Relaxed structures: Fd-3m La2Hf2O7(110) on R-3m Sb2Te2Se(0001)

2 cells of La2Hf2O7(110) on 10 of Sb2Te2Se(0001), with [1-10] along [10-10]; the film is strained by −2.2% and −4.2% in the plane and +2.6% along its normal. The learned potential PET-MAD placed the film on the substrate, for up to three pairs of terminations. DFT then relaxed up to 6 Å on each side of the interface, with the rest of the substrate held and the rest of the film rigid, and the same atoms of each slab alone.

The interface (40 Hf, 40 La, 140 O, 60 Sb, 30 Se and 60 Te atoms), relaxed in r2SCAN+rVV10:
370
Lattice="0 7.273 0 -20.9954 0 0 0 0 64" pbc="T T F"
Te -18.891 3.635 7.011
Te -14.692 3.635 7.011
Te -10.493 3.635 7.011
Te -6.294 3.635 7.011
Te -2.095 3.635 7.011
Te -20.99 7.272 7.011
Te -16.791 7.272 7.011
Te -12.592 7.272 7.011
Te -8.393 7.272 7.011
Te -4.194 7.272 7.011
Sb -18.892 1.214 8.735
Sb -14.693 1.214 8.735
Sb -10.494 1.214 8.735
Sb -6.295 1.214 8.735
Sb -2.096 1.214 8.735
Sb -20.992 4.85 8.735
Sb -16.793 4.85 8.735
Sb -12.594 4.85 8.735
Sb -8.395 4.85 8.735
Sb -4.195 4.85 8.735
Se -20.989 2.427 10.531
Se -16.79 2.427 10.531
Se -12.591 2.427 10.531
Se -8.392 2.427 10.531
Se -4.193 2.427 10.531
Se -18.89 6.063 10.531
Se -14.691 6.063 10.531
Se -10.492 6.063 10.531
Se -6.293 6.063 10.531
Se -2.094 6.063 10.531
Sb -16.796 0 12.325
Sb -12.597 0 12.325
Sb -8.398 0 12.325
Sb -4.199 0 12.325
Sb 0 0 12.325
Sb -18.896 3.636 12.325
Sb -14.697 3.636 12.325
Sb -10.498 3.636 12.325
Sb -6.299 3.636 12.325
Sb -2.099 3.636 12.325
Te -18.896 1.212 14.059
Te -14.697 1.212 14.059
Te -10.498 1.212 14.059
Te -6.299 1.212 14.059
Te -2.099 1.212 14.059
Te -16.796 4.849 14.059
Te -12.597 4.849 14.059
Te -8.398 4.849 14.059
Te -4.199 4.849 14.059
Te 0 4.849 14.059
Te -16.796 2.424 17.169
Te -12.597 2.424 17.169
Te -8.398 2.424 17.169
Te -4.199 2.424 17.169
Te 0 2.424 17.169
Te -18.896 6.061 17.169
Te -14.697 6.061 17.169
Te -10.498 6.061 17.169
Te -6.299 6.061 17.169
Te -2.099 6.061 17.169
Sb -16.796 0 18.903
Sb -12.597 0 18.903
Sb -8.398 0 18.903
Sb -4.199 0 18.903
Sb 0 0 18.903
Sb -18.896 3.636 18.903
Sb -14.697 3.636 18.903
Sb -10.498 3.636 18.903
Sb -6.299 3.636 18.903
Sb -2.099 3.636 18.903
Se -18.896 1.212 20.684
Se -14.697 1.212 20.684
Se -10.498 1.212 20.684
Se -6.299 1.212 20.684
Se -2.099 1.212 20.684
Se -16.796 4.849 20.684
Se -12.597 4.849 20.684
Se -8.398 4.849 20.684
Se -4.199 4.849 20.684
Se 0 4.849 20.684
Sb -16.796 2.424 22.466
Sb -12.597 2.424 22.466
Sb -8.398 2.424 22.466
Sb -4.199 2.424 22.466
Sb 0 2.424 22.466
Sb -18.896 6.061 22.466
Sb -14.697 6.061 22.466
Sb -10.498 6.061 22.466
Sb -6.299 6.061 22.466
Sb -2.099 6.061 22.466
Te -16.796 0 24.2
Te -12.597 0 24.2
Te -8.398 0 24.2
Te -4.199 0 24.2
Te 0 0 24.2
Te -18.896 3.636 24.2
Te -14.697 3.636 24.2
Te -10.498 3.636 24.2
Te -6.299 3.636 24.2
Te -2.099 3.636 24.2
Te -18.896 1.212 27.309
Te -14.697 1.212 27.309
Te -10.498 1.212 27.309
Te -6.299 1.212 27.309
Te -2.099 1.212 27.309
Te -16.796 4.849 27.309
Te -12.597 4.849 27.309
Te -8.398 4.849 27.309
Te -4.199 4.849 27.309
Te 0 4.849 27.309
Sb -16.796 2.424 29.043
Sb -12.597 2.424 29.043
Sb -8.398 2.424 29.043
Sb -4.199 2.424 29.043
Sb 0 2.424 29.043
Sb -18.896 6.061 29.043
Sb -14.697 6.061 29.043
Sb -10.498 6.061 29.043
Sb -6.299 6.061 29.043
Sb -2.099 6.061 29.043
Se -8.379 0.004 30.842
Se -0.015 0.021 30.807
Se -14.687 3.595 30.838
Se -18.886 3.654 30.807
Se -10.499 3.66 30.807
Se -16.771 7.248 30.801
Se -12.609 7.258 30.813
Se -6.271 3.619 30.851
Se -2.144 3.634 30.854
Se -4.21 7.267 30.917
Sb -10.517 1.223 32.615
Sb -18.872 1.257 32.554
Sb -16.71 4.79 32.569
Sb -12.657 4.757 32.597
Sb -8.396 4.849 32.595
Sb -0.032 4.813 32.583
Sb -2.141 1.12 32.673
Sb -14.667 1.179 32.707
Sb -6.268 1.165 32.677
Sb -4.179 4.782 32.686
Te -18.847 6.048 34.165
Te -10.554 6.055 34.221
Te -20.947 2.425 34.299
Te -16.803 2.408 34.37
Te -12.582 2.398 34.417
Te -8.444 2.43 34.359
Te -4.183 2.369 34.431
Te -14.688 6.003 34.381
Te -6.337 6.031 34.412
Te -2.058 6.012 34.412
O -10.882 1.02 37.097
O -10.889 4.301 37.094
O -0.434 4.332 37.137
O -0.431 0.988 37.161
La -9.278 6.311 37.327
La -19.876 6.311 37.356
Hf -20.285 2.671 37.503
Hf -9.739 2.668 37.477
O -18.788 1.242 37.765
O -8.252 1.225 37.784
O -18.796 4.097 37.778
O -8.252 4.109 37.77
O -17.526 6.306 38.692
O -6.984 6.304 38.711
La -12.189 0.817 39.125
O -16.521 2.67 39.106
O -6.011 2.667 39.136
La -12.194 4.518 39.117
La -1.732 0.814 39.178
O -13.431 2.666 39.217
O -2.97 2.667 39.241
La -1.735 4.52 39.166
O -10.54 6.301 39.205
Hf -17.494 0.934 39.304
Hf -6.976 0.931 39.33
O -20.935 2.673 39.344
O -10.404 2.668 39.321
Hf -17.494 4.405 39.307
Hf -6.979 4.403 39.325
O -13.797 6.305 39.257
O -3.345 6.305 39.272
O -0.101 6.298 39.264
O -18.793 1.079 40.79
O -8.293 1.077 40.801
O -18.79 4.256 40.796
O -8.294 4.259 40.796
O -16.151 0.575 40.856
O -5.656 0.581 40.897
O -16.151 4.763 40.858
O -5.658 4.756 40.892
La -14.761 2.669 41.08
La -4.273 2.67 41.112
Hf -14.771 6.305 41.058
Hf -4.287 6.304 41.083
Hf -20.094 2.668 41.277
Hf -9.598 2.668 41.269
La -20.246 6.302 41.371
La -9.754 6.304 41.357
O -13.502 0.528 41.586
O -3.002 0.523 41.592
O -10.912 1.183 41.603
O -0.412 1.183 41.617
O -10.912 4.153 41.604
O -0.408 4.151 41.625
O -13.502 4.809 41.584
O -3.001 4.813 41.589
O -19.215 2.667 43.141
O -16.04 2.669 43.121
O -8.726 2.67 43.14
O -5.558 2.67 43.14
La -17.365 0.827 43.156
La -6.881 0.828 43.169
Hf -12.25 0.858 43.176
Hf -1.75 0.859 43.182
O -13.118 2.669 43.181
O -2.626 2.669 43.183
La -17.365 4.51 43.155
Hf -12.25 4.479 43.174
La -6.881 4.511 43.167
Hf -1.75 4.479 43.181
O -18.793 6.305 43.174
O -15.621 6.305 43.151
O -11.323 6.305 43.186
O -8.309 6.305 43.165
O -5.129 6.304 43.162
O -0.826 6.305 43.193
O -13.495 0.541 44.775
O -2.997 0.541 44.775
O -10.914 1.159 44.775
O -0.417 1.159 44.775
O -10.918 4.174 44.774
O -0.421 4.174 44.774
O -13.492 4.801 44.774
O -2.995 4.801 44.774
Hf -20.079 2.669 45.116
La -14.828 2.67 45.116
Hf -9.582 2.669 45.116
La -4.33 2.67 45.116
La -20.079 6.306 45.116
Hf -14.829 6.305 45.117
La -9.581 6.306 45.116
Hf -4.331 6.305 45.117
O -16.166 0.54 45.459
O -5.668 0.54 45.459
O -18.742 1.163 45.458
O -8.244 1.163 45.458
O -18.744 4.176 45.46
O -8.247 4.176 45.46
O -16.162 4.798 45.462
O -5.665 4.798 45.462
La -12.205 0.85 47.064
La -1.707 0.85 47.064
Hf -17.454 0.853 47.062
Hf -6.956 0.853 47.062
O -20.896 2.668 47.065
O -16.549 2.669 47.063
O -13.568 2.669 47.064
O -10.399 2.668 47.065
O -6.052 2.669 47.063
O -3.07 2.669 47.064
Hf -17.454 4.487 47.063
La -12.205 4.487 47.063
Hf -6.957 4.487 47.063
La -1.707 4.487 47.063
O -18.352 6.307 47.066
O -14.011 6.302 47.064
O -10.841 6.305 47.065
O -7.854 6.307 47.066
O -3.513 6.302 47.064
O -0.344 6.305 47.065
O -16.167 0.538 48.668
O -5.669 0.538 48.668
O -18.741 1.164 48.668
O -8.244 1.164 48.668
O -18.744 4.177 48.669
O -8.246 4.177 48.669
O -16.163 4.795 48.669
O -5.665 4.795 48.669
Hf -20.078 2.669 49.011
La -14.83 2.669 49.01
Hf -9.58 2.669 49.011
La -4.332 2.669 49.01
La -20.077 6.306 49.01
Hf -14.831 6.306 49.01
La -9.579 6.306 49.01
Hf -4.333 6.306 49.01
O -13.495 0.54 49.354
O -2.998 0.54 49.354
O -10.914 1.162 49.356
O -0.416 1.162 49.356
O -10.917 4.176 49.353
O -0.419 4.176 49.353
O -13.493 4.799 49.352
O -2.995 4.799 49.352
La -17.454 0.85 50.958
La -6.956 0.85 50.958
Hf -12.206 0.85 50.958
Hf -1.708 0.85 50.958
O -19.26 2.666 50.958
O -16.09 2.668 50.959
O -13.103 2.67 50.96
O -8.762 2.666 50.958
O -5.592 2.668 50.959
O -2.605 2.67 50.96
La -17.454 4.486 50.958
Hf -12.205 4.49 50.956
La -6.956 4.486 50.958
Hf -1.707 4.49 50.956
O -18.817 6.305 50.958
O -15.647 6.305 50.959
O -11.3 6.306 50.957
O -8.319 6.305 50.958
O -5.15 6.305 50.959
O -0.803 6.306 50.957
O -13.49 0.52 52.525
O -2.992 0.52 52.525
O -10.893 1.164 52.524
O -0.396 1.164 52.524
O -10.891 4.171 52.518
O -0.394 4.171 52.518
O -13.49 4.82 52.524
O -2.992 4.82 52.524
La -20.239 6.304 52.798
La -9.742 6.304 52.798
Hf -20.105 2.668 52.863
Hf -9.607 2.668 52.863
La -14.764 2.671 52.979
La -4.266 2.671 52.979
Hf -14.803 6.305 52.997
Hf -4.305 6.305 52.997
O -16.159 0.584 53.234
O -5.662 0.584 53.234
O -16.159 4.756 53.236
O -5.661 4.756 53.236
O -18.781 1.102 53.307
O -8.283 1.102 53.307
O -18.781 4.236 53.307
O -8.283 4.236 53.307
Hf -17.484 0.94 54.806
Hf -6.986 0.94 54.806
O -20.954 2.668 54.769
O -13.447 2.668 54.839
O -10.457 2.668 54.769
O -2.949 2.668 54.839
Hf -17.487 4.399 54.808
Hf -6.989 4.399 54.808
O -13.832 6.306 54.832
O -3.334 6.306 54.832
O -10.556 6.302 54.913
O -0.059 6.302 54.913
La -12.257 0.804 54.975
La -1.76 0.804 54.975
O -16.496 2.67 55.002
O -5.999 2.67 55.002
La -12.263 4.535 54.992
La -1.765 4.535 54.992
O -17.519 6.307 55.403
O -7.021 6.307 55.403
O -18.776 1.239 56.343
O -8.278 1.239 56.343
O -18.776 4.097 56.344
O -8.279 4.097 56.344
Hf -20.281 2.668 56.59
Hf -9.784 2.668 56.59
La -19.89 6.311 56.812
La -9.392 6.311 56.812
O -10.891 1 56.993
O -0.393 1 56.993
O -10.895 4.331 56.998
O -0.397 4.331 56.998

The strained slab of Fd-3m La2Hf2O7(110) alone (40 Hf, 40 La and 140 O atoms), relaxed in r2SCAN+rVV10:
220
Lattice="0 7.273 0 -20.9954 0 0 0 0 33.6" pbc="T T F"
O -10.868 1.012 6.858
O -0.37 1.012 6.858
O -10.867 4.339 6.857
O -0.371 4.339 6.856
La -19.855 6.313 7.042
La -9.357 6.313 7.043
Hf -20.254 2.676 7.254
Hf -9.756 2.675 7.254
O -18.754 1.243 7.492
O -8.255 1.243 7.492
O -18.754 4.109 7.492
O -8.256 4.109 7.492
O -17.513 6.313 8.438
O -7.017 6.313 8.439
La -12.203 0.822 8.878
La -1.705 0.822 8.879
O -16.514 2.676 8.869
O -6.017 2.676 8.87
La -12.204 4.53 8.874
La -1.706 4.53 8.874
O -10.542 6.311 8.949
O -0.044 6.311 8.949
Hf -17.488 0.939 9.049
Hf -6.991 0.939 9.05
O -13.429 2.675 8.974
O -2.932 2.675 8.974
Hf -17.489 4.413 9.049
Hf -6.991 4.413 9.05
O -13.803 6.313 9.005
O -3.306 6.313 9.005
O -20.916 2.676 9.077
O -10.418 2.676 9.076
O -18.792 1.089 10.531
O -8.295 1.089 10.532
O -18.792 4.264 10.532
O -8.294 4.264 10.532
O -16.152 0.581 10.608
O -5.654 0.581 10.608
O -16.152 4.771 10.608
O -5.654 4.771 10.608
La -14.767 2.676 10.828
La -4.27 2.676 10.827
Hf -14.774 6.313 10.806
Hf -4.277 6.312 10.806
Hf -20.091 2.676 11.021
Hf -9.594 2.676 11.021
La -20.242 6.312 11.096
La -9.745 6.312 11.096
O -13.498 0.535 11.323
O -3 0.535 11.323
O -10.907 1.19 11.346
O -0.409 1.19 11.346
O -10.907 4.163 11.345
O -0.409 4.163 11.345
O -13.499 4.817 11.322
O -3.001 4.817 11.322
La -17.367 0.834 12.899
La -6.869 0.834 12.899
Hf -12.247 0.865 12.914
Hf -1.749 0.866 12.914
O -19.213 2.677 12.878
O -16.044 2.677 12.864
O -13.115 2.676 12.919
O -8.716 2.677 12.878
O -5.547 2.677 12.864
O -2.618 2.676 12.919
La -17.366 4.519 12.897
Hf -12.247 4.487 12.913
La -6.869 4.519 12.897
Hf -1.749 4.487 12.913
O -18.797 6.313 12.9
O -15.619 6.312 12.89
O -11.318 6.312 12.922
O -8.299 6.313 12.9
O -5.121 6.312 12.89
O -0.821 6.313 12.922
O -13.492 0.548 14.51
O -2.994 0.548 14.51
O -10.911 1.166 14.509
O -0.413 1.166 14.509
O -10.915 4.182 14.509
O -0.417 4.182 14.509
O -13.489 4.808 14.508
O -2.991 4.808 14.508
Hf -20.076 2.677 14.851
La -14.825 2.677 14.851
Hf -9.579 2.677 14.851
La -4.327 2.677 14.851
La -20.076 6.313 14.851
Hf -14.825 6.313 14.851
La -9.578 6.313 14.851
Hf -4.328 6.313 14.851
O -16.162 0.547 15.193
O -5.665 0.547 15.193
O -18.739 1.17 15.192
O -8.241 1.17 15.192
O -18.741 4.184 15.194
O -8.243 4.184 15.194
O -16.159 4.806 15.196
O -5.661 4.806 15.196
Hf -17.45 0.861 16.797
La -12.202 0.857 16.799
Hf -6.953 0.861 16.797
La -1.704 0.857 16.799
O -20.893 2.676 16.799
O -16.546 2.677 16.797
O -13.565 2.676 16.799
O -10.395 2.676 16.799
O -6.048 2.677 16.797
O -3.067 2.676 16.799
Hf -17.451 4.494 16.798
La -12.202 4.494 16.798
Hf -6.954 4.494 16.798
La -1.704 4.494 16.798
O -18.349 6.314 16.8
O -14.008 6.31 16.798
O -10.838 6.312 16.799
O -7.851 6.314 16.8
O -3.51 6.31 16.798
O -0.34 6.312 16.799
O -16.164 0.545 18.403
O -5.666 0.545 18.403
O -18.738 1.172 18.402
O -8.24 1.172 18.402
O -18.741 4.185 18.404
O -8.243 4.185 18.404
O -16.16 4.803 18.403
O -5.662 4.803 18.403
Hf -20.074 2.676 18.745
La -14.827 2.677 18.745
Hf -9.576 2.676 18.745
La -4.329 2.677 18.745
La -20.073 6.314 18.745
Hf -14.827 6.313 18.745
La -9.576 6.314 18.745
Hf -4.33 6.313 18.745
O -13.492 0.547 19.088
O -2.994 0.547 19.088
O -10.91 1.169 19.09
O -0.413 1.169 19.09
O -10.913 4.184 19.087
O -0.416 4.184 19.087
O -13.49 4.807 19.086
O -2.992 4.807 19.086
La -17.451 0.858 20.692
Hf -12.202 0.858 20.692
La -6.953 0.858 20.692
Hf -1.705 0.858 20.692
O -19.256 2.673 20.692
O -16.087 2.676 20.693
O -13.1 2.678 20.694
O -8.759 2.673 20.692
O -5.589 2.676 20.693
O -2.602 2.678 20.694
La -17.45 4.494 20.693
Hf -12.201 4.497 20.691
La -6.953 4.494 20.693
Hf -1.704 4.497 20.691
O -18.814 6.313 20.693
O -15.644 6.312 20.693
O -11.297 6.313 20.691
O -8.316 6.313 20.693
O -5.146 6.312 20.693
O -0.799 6.313 20.691
O -13.486 0.527 22.259
O -2.989 0.527 22.259
O -10.89 1.172 22.258
O -0.393 1.172 22.258
O -10.888 4.179 22.253
O -0.39 4.179 22.253
O -13.486 4.827 22.259
O -2.989 4.827 22.259
La -20.236 6.311 22.532
La -9.738 6.311 22.532
Hf -20.102 2.676 22.598
Hf -9.604 2.676 22.598
La -14.761 2.679 22.714
La -4.263 2.679 22.714
Hf -14.799 6.312 22.732
Hf -4.302 6.312 22.732
O -16.156 0.591 22.968
O -5.658 0.591 22.968
O -18.778 1.109 23.042
O -8.28 1.109 23.042
O -18.778 4.243 23.042
O -8.28 4.243 23.042
O -16.156 4.763 22.971
O -5.658 4.763 22.971
Hf -17.48 0.947 24.541
Hf -6.983 0.947 24.541
O -20.951 2.676 24.503
O -10.453 2.676 24.503
Hf -17.483 4.407 24.543
Hf -6.986 4.407 24.543
O -13.443 2.676 24.574
O -2.946 2.676 24.574
O -13.829 6.314 24.567
O -10.553 6.31 24.648
O -3.331 6.314 24.567
O -0.055 6.31 24.648
La -12.254 0.811 24.71
La -1.756 0.811 24.71
O -16.493 2.678 24.736
O -5.995 2.678 24.736
La -12.26 4.543 24.726
La -1.762 4.543 24.726
O -17.515 6.314 25.138
O -7.018 6.314 25.138
O -18.772 1.246 26.078
O -8.275 1.246 26.078
O -18.773 4.105 26.079
O -8.275 4.105 26.079
Hf -20.278 2.676 26.325
Hf -9.78 2.676 26.325
La -19.887 6.319 26.547
La -9.389 6.319 26.547
O -10.888 1.008 26.728
O -0.39 1.008 26.728
O -10.892 4.339 26.732
O -0.394 4.339 26.732
